Tetragonal Au6TaNbS8 from first principles

Au6TaNbS8 was modelled from Ag6TaNbS8 (P-4m2; itself a constructed crystal) by replacing Ag by Au.

How was it computed?
We optimised the atoms and lattice with plane-wave r2SCAN in our DFT code, keeping the symmetry. We then ran the hybrid HSE06 (VASP) on the result. For comparison we relaxed it with PBEsol (our DFT code).

Computing times, on virtual CPUs of a shared AMD EPYC server
Method | k-points | One run
r2SCAN (our DFT code) | 3×3×4 | 54 s on 1 CPU
PBEsol (our DFT code) | 3×3×4 | 36 s on 1 CPU
r2SCAN+D3(BJ) (our DFT code) | 3×3×4 | 36 s on 1 CPU
r2SCAN-L (VASP) | 3×3×4 | not given
HSE06 (VASP) | 2×2×2 | not given
DD-r2SCANH (VASP) | 2×2×2 | not given
One run is the wall time to compute the 16-atom cell from scratch, at fixed geometry with those k-points, plus any analysis of its bands, orbitals and charges, which differs between methods. One run of DD-r2SCANH (VASP) leaves out the run for its permittivity.

The formation energy's elemental references include the S8 molecule.

What does the calculation predict?
Property | r2SCAN | HSE06 | PBEsol
Band gap (eV) | 0.66 | 1.41 | 0.43
Formation energy (eV/atom) | −0.414 | n/a | −0.365
Volume per atom (Å³) | 26.01 | n/a | 25.10
Bulk modulus (GPa) | n/a | n/a | 42
Harmonic-mean electron mass (m_e) | 0.245 | n/a | 0.226

In r2SCAN the gap is indirect; the valence edge is mainly S p and Au d; the conduction edge is mainly Au s and S s. Local-orbital BLYP in the program SIESTA disagrees on the volume per atom, giving 29.83 Å³.

What is known of its stability?
At 0 K, r2SCAN finds a vibration that is very soft or unstable, though PBEsol finds no imaginary vibration at the zone centre.

Where are the atoms?
{"space_group": "P-4m2 (No. 115)", "abc_angstrom": [8.381, 8.381, 5.925], "angles": [90, 90, 90], "sites": [["S", "4j", 0, 0.2303, 0.2692], ["S", "4k", 0.5, 0.2706, 0.2711], ["Nb", "1d", 0, 0, 0.5], ["Au", "1a", 0, 0, 0], ["Au", "1b", 0.5, 0.5, 0], ["Au", "4i", 0.2487, 0.2487, 0.5], ["Ta", "1c", 0.5, 0.5, 0.5]]}